Relaxed surfaces of YWN2 (P-1)

Miller indices refer to the conventional cell with roughly a = 6.5 Å, b = 6.5 Å, c = 6.5 Å, alpha = 119.9°, beta = 119.7°, gamma = 60.0°. A slab's termination, or an adsorbate's site, needn't be the most stable one. Unless it was free, the lattice is the bulk crystal's, which may come from another functional.

A (001) slab (16 N, 8 W and 8 Y atoms), relaxed in r2SCAN:
32
Lattice="6.4351 0 0 3.2649 5.5283 0 0 0 26.07" pbc="T T F"
Y 5.569 2.201 7.916
Y 2.385 2.196 8.114
N 5.542 4.101 8.986
N 8.774 4.047 9.244
N 4.057 1.284 9.334
N 7.151 1.25 9.255
W 2.28 0.085 10.337
W 5.723 0.167 10.271
W 4.094 3.311 10.389
W 6.956 3.272 10.416
N 2.3 2.254 11.486
N 5.599 2.271 11.595
N 7.176 4.974 11.576
N 4.046 5.012 11.684
Y 3.965 1.343 12.853
Y 7.182 1.36 13.043
Y 8.803 4.072 13.027
Y 5.585 4.088 13.217
N 5.504 0.42 14.386
N 2.374 0.458 14.494
N 3.951 3.161 14.475
N 7.25 3.177 14.584
W 5.456 2.12 15.681
W 2.594 2.159 15.654
W 7.269 5.347 15.733
W 3.827 5.264 15.799
N 5.493 4.148 16.736
N 7.211 1.384 16.826
N 8.834 4.181 16.815
N 4.008 1.33 17.084
Y 7.165 3.236 17.956
Y 3.981 3.23 18.154
